Relaxed structures from a DFT study of As on Si's site at the Frank partial of interstitial type in Si (Fd-3m)

They can include metastable forms and reference structures, such as a clean host or a free molecule. Learned potentials proposed many of the starting structures, and made any amorphous part.

The defect in the dipole's cell (AsSi623, charge +1), relaxed in r2SCAN:
624
Lattice="20.0514 -20.3168 -0.0005 20.2121 20.3168 -0.0013 0 0 15.3992" pbc="T T T"
Si 25.357 -12.392 0.02
Si 18.647 -9.757 0.018
Si 14.12 -9.157 0.003
Si 20.897 -9.01 0.039
Si 14.134 -6.766 0.042
Si 25.551 6.797 0.04
Si 18.796 9.022 0.038
Si 25.578 9.189 0.001
Si 21.043 9.772 0.017
Si 14.336 12.399 0.02
Si 25.371 -10.049 0.058
Si 27.656 -9.521 0.102
Si 27.653 -7.139 0.119
Si 20.919 -6.658 0.079
Si 29.918 -6.564 0.13
Si 23.2 -5.974 0.1
Si 16.368 -5.896 0.067
Si 23.235 -3.598 0.14
Si 16.38 -3.516 0.118
Si 11.798 -2.81 0.12
Si 18.658 -2.737 0.128
Si 21.027 2.75 0.128
As 27.918 2.82 0.109
Si 23.303 3.539 0.117
Si 16.448 3.605 0.14
Si 23.32 5.918 0.065
Si 16.492 5.981 0.099
Si 9.775 6.562 0.132
Si 18.77 6.671 0.078
Si 12.039 7.143 0.119
Si 12.037 9.525 0.102
Si 14.321 10.056 0.058
Si 29.94 -4.167 0.175
Si 25.529 -2.904 0.167
Si 18.705 -0.366 0.192
Si 20.98 0.378 0.192
Si 14.162 2.896 0.167
Si 9.756 4.165 0.176
Si 25.476 -0.478 0.278
Si 14.173 0.475 0.279
Si 11.912 -0.293 0.425
Si 27.759 0.157 0.441
Si 8.301 -1.337 1.472
Si 31.386 1.344 1.473
Si 6.013 -1.135 1.597
Si 33.676 1.146 1.599
Si 19.748 -19.147 1.75
Si 35.847 -1.946 1.738
Si 33.736 -1.116 1.655
Si 5.953 1.127 1.655
Si 3.844 1.957 1.738
Si 37.813 1.98 1.732
Si 22.089 18.349 1.731
Si 19.942 19.159 1.749
Si 17.561 -15.995 1.835
Si 6.386 -4.765 1.84
Si 8.503 -3.633 1.839
Si 33.311 4.786 1.835
Si 22.131 16.008 1.834
Si 24.117 -16.06 1.869
Si 19.755 -15.203 1.854
Si 26.441 -13.251 1.944
Si 13.082 -13.204 1.868
Si 19.753 -12.872 1.897
Si 15.266 -12.229 1.887
Si 21.987 -12.144 1.919
Si 15.272 -9.871 1.925
Si 10.81 -9.568 1.891
Si 17.501 -9.017 1.946
Si 10.855 -7.19 1.887
Si 33.332 -4.734 1.898
Si 35.626 -4.246 1.868
Si 31.193 3.639 1.851
Si 6.361 4.74 1.898
Si 28.843 7.224 1.892
Si 22.192 9.034 1.945
Si 28.886 9.603 1.89
Si 24.419 9.891 1.924
Si 17.705 12.155 1.918
Si 24.43 12.249 1.886
Si 19.939 12.884 1.896
Si 26.613 13.226 1.865
Si 13.252 13.257 1.944
Si 19.937 15.215 1.853
Si 28.739 -10.44 2.031
Si 22.008 -9.809 1.961
Si 24.284 -9.184 1.986
Si 31.001 -7.494 2.042
Si 24.304 -6.82 2.022
Si 17.516 -6.655 1.988
Si 26.585 -6.207 2.048
Si 12.977 -6.028 1.971
Si 19.779 -5.882 2.008
Si 12.965 -3.592 2.035
Si 19.809 -3.518 2.049
Si 15.226 -2.735 2.05
Si 24.455 2.743 2.041
Si 19.879 3.532 2.049
Si 19.911 5.895 2.006
Si 26.72 6.064 1.961
Si 13.106 6.209 2.047
Si 22.172 6.673 1.988
Si 15.385 6.828 2.021
Si 8.693 7.497 2.042
Si 15.408 9.191 1.985
Si 17.683 9.82 1.961
Si 10.954 10.443 2.031
Si 26.62 -3.8 2.087
Si 28.902 -3.174 2.136
Si 22.097 -2.789 2.07
Si 22.114 -0.412 2.126
Si 17.567 0.423 2.124
Si 17.591 2.799 2.067
Si 10.79 3.158 2.136
Si 26.707 3.629 2.065
Si 13.069 3.802 2.083
Si 15.301 -0.339 2.177
Si 24.38 0.349 2.186
Si 10.876 0.72 2.425
Si 28.826 -0.738 2.46
Si 8.826 -0.067 3.335
Si 30.874 0.075 3.342
Si 5.036 -1.926 3.544
Si 34.653 1.939 3.545
Si 32.544 -1.592 3.577
Si 2.881 -1.158 3.647
Si 36.808 1.17 3.646
Si 7.153 1.597 3.575
Si 20.759 -18.342 3.679
Si 36.845 -1.143 3.662
Si 2.845 1.155 3.663
Si 18.931 18.354 3.678
Si 20.83 -16 3.774
Si 23.047 -15.262 3.797
Si 16.465 -15.227 3.765
Si 16.43 -12.905 3.809
Si 23.077 -12.948 3.841
Si 18.643 -12.098 3.826
Si 11.955 -10.229 3.817
Si 9.706 -6.538 3.803
Si 5.182 -4.215 3.755
Si 9.726 -4.147 3.787
Si 32.25 -3.877 3.82
Si 7.444 3.882 3.819
Si 29.966 4.173 3.791
Si 34.509 4.229 3.754
Si 29.99 6.563 3.804
Si 32.124 7.724 3.796
Si 25.58 9.181 3.849
Si 27.739 10.253 3.817
Si 21.05 12.112 3.825
Si 27.784 12.618 3.794
Si 23.262 12.921 3.807
Si 16.615 12.959 3.841
Si 23.226 15.242 3.765
Si 16.645 15.272 3.796
Si 18.86 16.012 3.773
Si 25.357 -12.392 3.87
Si 25.371 -10.049 3.909
Si 18.647 -9.758 3.868
Si 14.116 -9.162 3.853
Si 20.896 -9.01 3.889
Si 14.132 -6.77 3.892
Si 20.919 -6.659 3.929
Si 16.367 -5.898 3.917
Si 23.324 5.914 3.914
Si 16.492 5.981 3.949
Si 18.77 6.671 3.929
Si 25.559 6.786 3.893
Si 18.796 9.021 3.888
Si 21.044 9.772 3.867
Si 14.321 10.056 3.908
Si 14.336 12.399 3.87
Si 27.656 -9.521 3.953
Si 27.653 -7.139 3.97
Si 29.917 -6.561 3.982
Si 23.199 -5.972 3.95
Si 29.94 -4.165 4.032
Si 23.24 -3.596 3.991
Si 16.379 -3.518 3.968
Si 25.526 -2.89 4.019
Si 11.798 -2.81 3.97
Si 18.657 -2.738 3.979
Si 18.705 -0.366 4.042
Si 20.98 0.378 4.044
Si 21.033 2.75 3.976
Si 27.908 2.817 3.971
Si 14.163 2.896 4.017
Si 23.313 3.535 3.97
Si 16.449 3.605 3.99
Si 9.756 4.165 4.027
Si 9.775 6.562 3.982
Si 12.039 7.144 3.969
Si 12.037 9.525 3.953
Si 25.514 -0.468 4.134
Si 14.173 0.475 4.129
Si 11.912 -0.293 4.275
Si 27.773 0.3 4.285
Si 8.3 -1.337 5.322
Si 31.391 1.351 5.327
Si 6.013 -1.135 5.447
Si 33.679 1.146 5.448
Si 33.74 -1.115 5.507
Si 5.953 1.127 5.505
Si 19.747 -19.147 5.599
Si 35.849 -1.946 5.589
Si 3.843 1.957 5.588
Si 37.813 1.98 5.581
Si 22.089 18.349 5.581
Si 19.942 19.159 5.598
Si 24.116 -16.06 5.719
Si 17.559 -15.995 5.685
Si 19.754 -15.203 5.703
Si 13.081 -13.207 5.717
Si 19.753 -12.872 5.747
Si 15.264 -12.23 5.737
Si 10.808 -9.572 5.74
Si 10.855 -7.193 5.737
Si 6.385 -4.766 5.689
Si 33.332 -4.733 5.748
Si 35.627 -4.246 5.718
Si 8.503 -3.633 5.689
Si 31.191 3.648 5.689
Si 6.361 4.74 5.747
Si 33.307 4.784 5.689
Si 28.838 7.215 5.737
Si 28.886 9.594 5.739
Si 24.431 12.246 5.734
Si 19.939 12.884 5.746
Si 26.613 13.225 5.715
Si 19.937 15.215 5.703
Si 22.131 16.008 5.684
Si 26.441 -13.251 5.794
Si 21.988 -12.144 5.769
Si 15.272 -9.873 5.775
Si 22.008 -9.809 5.811
Si 24.284 -9.183 5.835
Si 17.5 -9.017 5.796
Si 17.516 -6.656 5.838
Si 12.976 -6.03 5.82
Si 26.719 6.048 5.819
Si 22.175 6.67 5.837
Si 22.193 9.032 5.794
Si 15.408 9.191 5.835
Si 17.683 9.819 5.81
Si 24.421 9.887 5.772
Si 17.705 12.155 5.768
Si 13.252 13.258 5.795
Si 28.739 -10.44 5.881
Si 31.001 -7.493 5.892
Si 24.305 -6.819 5.872
Si 26.585 -6.203 5.897
Si 19.779 -5.882 5.857
Si 26.622 -3.795 5.934
Si 12.965 -3.593 5.885
Si 19.809 -3.518 5.899
Si 22.097 -2.788 5.918
Si 15.226 -2.735 5.9
Si 24.466 2.747 5.899
Si 17.593 2.799 5.917
Si 19.882 3.531 5.898
Si 26.723 3.611 5.882
Si 13.069 3.802 5.933
Si 19.913 5.894 5.856
Si 13.106 6.208 5.897
Si 15.386 6.828 5.871
Si 8.693 7.497 5.891
Si 10.954 10.444 5.881
Si 28.9 -3.152 5.986
Si 22.12 -0.412 5.975
Si 15.301 -0.34 6.027
Si 17.567 0.423 5.974
Si 24.386 0.351 6.029
Si 10.79 3.158 5.986
Si 28.816 -0.713 6.282
Si 10.876 0.72 6.274
Si 8.826 -0.067 7.184
Si 30.866 0.077 7.187
Si 5.036 -1.925 7.394
Si 32.538 -1.588 7.425
Si 7.153 1.597 7.425
Si 34.654 1.94 7.395
Si 20.758 -18.342 7.529
Si 2.881 -1.158 7.497
Si 36.846 -1.143 7.513
Si 2.844 1.155 7.513
Si 36.809 1.17 7.496
Si 18.932 18.354 7.528
Si 20.829 -16 7.624
Si 23.046 -15.262 7.646
Si 16.466 -15.227 7.616
Si 5.181 -4.215 7.605
Si 9.726 -4.148 7.637
Si 29.964 4.168 7.634
Si 34.51 4.229 7.603
Si 29.989 6.559 7.65
Si 32.122 7.722 7.643
Si 27.784 12.616 7.643
Si 23.227 15.241 7.614
Si 16.645 15.272 7.646
Si 18.861 16.012 7.623
Si 16.43 -12.906 7.658
Si 23.077 -12.948 7.691
Si 25.357 -12.392 7.72
Si 18.643 -12.098 7.676
Si 11.955 -10.23 7.666
Si 18.647 -9.758 7.717
Si 14.115 -9.163 7.702
Si 20.896 -9.01 7.739
Si 14.132 -6.771 7.742
Si 9.706 -6.539 7.651
Si 32.248 -3.874 7.669
Si 7.444 3.882 7.669
Si 25.559 6.788 7.739
Si 18.797 9.021 7.738
Si 25.58 9.181 7.7
Si 21.045 9.771 7.716
Si 27.739 10.251 7.664
Si 21.05 12.112 7.674
Si 14.336 12.399 7.72
Si 23.263 12.919 7.656
Si 16.615 12.958 7.69
Si 25.371 -10.049 7.758
Si 27.656 -9.52 7.802
Si 27.653 -7.138 7.818
Si 20.92 -6.659 7.778
Si 29.916 -6.556 7.831
Si 23.199 -5.971 7.799
Si 16.367 -5.898 7.766
Si 23.241 -3.595 7.839
Si 16.379 -3.518 7.817
Si 11.798 -2.81 7.819
Si 18.657 -2.738 7.828
Si 21.034 2.75 7.827
Si 27.897 2.823 7.817
Si 23.311 3.533 7.816
Si 16.451 3.605 7.839
Si 23.326 5.913 7.765
Si 16.493 5.981 7.799
Si 9.775 6.562 7.831
Si 18.771 6.67 7.778
Si 12.039 7.143 7.819
Si 12.037 9.525 7.802
Si 14.321 10.056 7.758
Si 29.937 -4.159 7.876
Si 25.527 -2.887 7.867
Si 18.706 -0.366 7.891
Si 20.981 0.378 7.892
Si 14.164 2.895 7.867
Si 9.756 4.165 7.876
Si 25.517 -0.465 7.979
Si 14.173 0.474 7.979
Si 11.912 -0.294 8.124
Si 27.775 0.305 8.127
Si 8.3 -1.337 9.171
Si 31.39 1.351 9.172
Si 6.013 -1.135 9.296
Si 33.677 1.146 9.297
Si 19.747 -19.147 9.45
Si 35.847 -1.946 9.438
Si 33.738 -1.115 9.355
Si 5.953 1.127 9.355
Si 3.843 1.957 9.438
Si 37.812 1.98 9.432
Si 22.089 18.349 9.431
Si 19.942 19.159 9.449
Si 17.559 -15.995 9.535
Si 6.385 -4.765 9.539
Si 8.503 -3.633 9.538
Si 31.191 3.648 9.531
Si 33.307 4.784 9.537
Si 22.131 16.007 9.533
Si 24.116 -16.06 9.568
Si 19.754 -15.203 9.554
Si 26.441 -13.251 9.644
Si 13.081 -13.206 9.564
Si 19.753 -12.872 9.597
Si 15.264 -12.23 9.586
Si 21.988 -12.144 9.619
Si 15.272 -9.872 9.624
Si 10.808 -9.571 9.589
Si 17.5 -9.017 9.646
Si 10.855 -7.192 9.586
Si 33.332 -4.733 9.595
Si 35.627 -4.246 9.567
Si 6.361 4.74 9.597
Si 28.838 7.216 9.582
Si 22.193 9.032 9.645
Si 28.886 9.595 9.587
Si 24.421 9.889 9.621
Si 17.705 12.154 9.618
Si 24.431 12.247 9.585
Si 19.939 12.884 9.595
Si 26.613 13.226 9.563
Si 13.252 13.258 9.644
Si 19.937 15.215 9.552
Si 28.739 -10.44 9.73
Si 22.008 -9.809 9.66
Si 24.284 -9.183 9.685
Si 31.001 -7.494 9.738
Si 24.305 -6.819 9.72
Si 17.516 -6.656 9.687
Si 26.585 -6.203 9.746
Si 12.976 -6.03 9.669
Si 19.779 -5.882 9.706
Si 12.965 -3.593 9.734
Si 19.809 -3.518 9.748
Si 15.226 -2.735 9.749
Si 24.466 2.747 9.747
Si 19.883 3.531 9.748
Si 26.723 3.611 9.73
Si 19.913 5.894 9.706
Si 26.719 6.049 9.666
Si 13.106 6.208 9.747
Si 22.174 6.671 9.685
Si 15.386 6.828 9.721
Si 8.693 7.497 9.741
Si 15.408 9.191 9.685
Si 17.683 9.819 9.66
Si 10.954 10.444 9.73
Si 26.622 -3.795 9.78
Si 28.899 -3.152 9.834
Si 22.097 -2.788 9.766
Si 22.12 -0.412 9.823
Si 17.567 0.423 9.823
Si 17.594 2.799 9.768
Si 10.79 3.158 9.835
Si 13.069 3.802 9.782
Si 15.301 -0.34 9.876
Si 24.386 0.352 9.873
Si 28.814 -0.711 10.124
Si 10.877 0.72 10.124
Si 8.826 -0.067 11.034
Si 30.864 0.076 11.032
Si 5.036 -1.926 11.243
Si 34.651 1.939 11.244
Si 32.537 -1.589 11.273
Si 2.881 -1.158 11.346
Si 36.807 1.17 11.347
Si 7.153 1.597 11.274
Si 20.759 -18.342 11.379
Si 36.843 -1.143 11.363
Si 2.845 1.155 11.362
Si 18.93 18.354 11.378
Si 20.83 -16 11.474
Si 23.047 -15.262 11.496
Si 16.465 -15.227 11.467
Si 16.43 -12.905 11.507
Si 23.077 -12.948 11.541
Si 18.643 -12.098 11.525
Si 11.955 -10.228 11.515
Si 9.706 -6.537 11.5
Si 5.182 -4.215 11.454
Si 9.726 -4.147 11.486
Si 32.25 -3.875 11.517
Si 7.444 3.882 11.518
Si 29.965 4.174 11.474
Si 34.509 4.228 11.452
Si 29.99 6.564 11.495
Si 32.124 7.724 11.491
Si 27.739 10.255 11.511
Si 21.05 12.112 11.524
Si 27.784 12.619 11.493
Si 23.262 12.921 11.506
Si 16.615 12.958 11.54
Si 23.226 15.242 11.464
Si 16.645 15.272 11.496
Si 18.86 16.012 11.473
Si 25.357 -12.392 11.57
Si 25.371 -10.049 11.607
Si 18.647 -9.758 11.567
Si 14.116 -9.162 11.552
Si 20.896 -9.01 11.588
Si 14.132 -6.77 11.591
Si 20.919 -6.659 11.628
Si 23.199 -5.972 11.648
Si 16.367 -5.898 11.616
Si 23.324 5.915 11.615
Si 16.492 5.981 11.649
Si 18.77 6.671 11.627
Si 25.557 6.791 11.583
Si 18.796 9.021 11.588
Si 25.579 9.185 11.551
Si 21.044 9.772 11.566
Si 14.321 10.056 11.607
Si 14.336 12.399 11.569
Si 27.656 -9.521 11.651
Si 27.653 -7.139 11.666
Si 29.918 -6.562 11.678
Si 29.939 -4.166 11.718
Si 23.24 -3.596 11.688
Si 16.379 -3.517 11.667
Si 25.526 -2.89 11.714
Si 11.798 -2.81 11.669
Si 18.657 -2.738 11.677
Si 18.705 -0.366 11.741
Si 20.98 0.378 11.739
Si 21.034 2.75 11.679
Si 27.907 2.818 11.66
Si 14.163 2.896 11.716
Si 23.314 3.536 11.663
Si 16.449 3.605 11.689
Si 9.756 4.165 11.726
Si 9.775 6.562 11.681
Si 12.039 7.143 11.668
Si 12.037 9.525 11.651
Si 25.514 -0.468 11.823
Si 14.173 0.475 11.828
Si 11.912 -0.294 11.974
Si 27.77 0.299 11.973
Si 8.301 -1.337 13.021
Si 31.387 1.344 13.021
Si 6.013 -1.135 13.146
Si 33.677 1.146 13.148
Si 33.733 -1.116 13.205
Si 5.953 1.126 13.204
Si 19.747 -19.147 13.299
Si 35.844 -1.946 13.288
Si 3.843 1.957 13.288
Si 37.812 1.98 13.281
Si 22.089 18.349 13.28
Si 19.942 19.159 13.298
Si 24.117 -16.061 13.418
Si 17.561 -15.995 13.384
Si 19.755 -15.202 13.403
Si 13.082 -13.203 13.412
Si 19.753 -12.871 13.446
Si 15.266 -12.228 13.436
Si 10.81 -9.567 13.438
Si 10.855 -7.189 13.436
Si 6.386 -4.765 13.389
Si 33.332 -4.734 13.445
Si 35.626 -4.247 13.417
Si 8.503 -3.633 13.388
Si 31.194 3.641 13.364
Si 6.361 4.74 13.447
Si 33.312 4.788 13.39
Si 28.843 7.227 13.426
Si 28.886 9.604 13.436
Si 24.43 12.249 13.435
Si 19.939 12.884 13.445
Si 26.613 13.226 13.414
Si 19.937 15.215 13.402
Si 22.131 16.008 13.383
Si 26.441 -13.251 13.494
Si 21.988 -12.144 13.468
Si 15.272 -9.871 13.474
Si 22.008 -9.808 13.51
Si 24.285 -9.183 13.535
Si 17.501 -9.017 13.495
Si 17.516 -6.655 13.537
Si 12.977 -6.028 13.519
Si 26.706 3.641 13.538
Si 26.719 6.074 13.52
Si 22.172 6.673 13.535
Si 22.192 9.034 13.494
Si 15.408 9.191 13.534
Si 17.683 9.82 13.51
Si 24.419 9.892 13.472
Si 17.705 12.155 13.468
Si 13.252 13.257 13.493
Si 28.739 -10.44 13.58
Si 31.001 -7.495 13.588
Si 24.305 -6.819 13.57
Si 26.587 -6.206 13.595
Si 19.779 -5.882 13.556
Si 26.622 -3.797 13.627
Si 12.965 -3.592 13.584
Si 19.809 -3.518 13.598
Si 22.097 -2.789 13.615
Si 15.226 -2.734 13.599
Si 24.457 2.745 13.605
Si 17.591 2.799 13.617
Si 19.879 3.532 13.597
Si 13.069 3.802 13.632
Si 19.911 5.895 13.556
Si 13.106 6.209 13.597
Si 15.385 6.828 13.57
Si 8.693 7.497 13.591
Si 10.954 10.443 13.58
Si 28.905 -3.173 13.68
Si 22.114 -0.412 13.673
Si 15.301 -0.339 13.726
Si 24.381 0.348 13.715
Si 17.567 0.423 13.673
Si 10.79 3.158 13.685
Si 28.822 -0.733 13.958
Si 10.877 0.72 13.974
Si 8.826 -0.067 14.884
Si 30.862 0.079 14.887
Si 5.037 -1.926 15.093
Si 32.534 -1.589 15.126
Si 7.153 1.597 15.124
Si 34.652 1.938 15.094
Si 20.759 -18.342 15.228
Si 2.881 -1.158 15.196
Si 36.844 -1.144 15.211
Si 2.845 1.155 15.212
Si 36.808 1.169 15.196
Si 18.931 18.354 15.228
Si 20.831 -16 15.323
Si 23.047 -15.262 15.346
Si 16.468 -15.227 15.315
Si 5.182 -4.215 15.305
Si 9.727 -4.147 15.336
Si 30.046 4.227 15.329
Si 34.512 4.227 15.303
Si 29.995 6.606 15.349
Si 32.139 7.739 15.343
Si 27.784 12.619 15.343
Si 23.226 15.242 15.314
Si 16.645 15.272 15.346
Si 18.86 16.012 15.323
Si 16.43 -12.905 15.357
Si 23.077 -12.948 15.39
Si 18.643 -12.098 15.375
Si 11.959 -10.216 15.365
Si 9.707 -6.537 15.351
Si 32.251 -3.876 15.368
Si 7.444 3.882 15.369
Si 27.739 10.254 15.364
Si 21.05 12.113 15.374
Si 23.262 12.921 15.356
Si 16.615 12.958 15.39
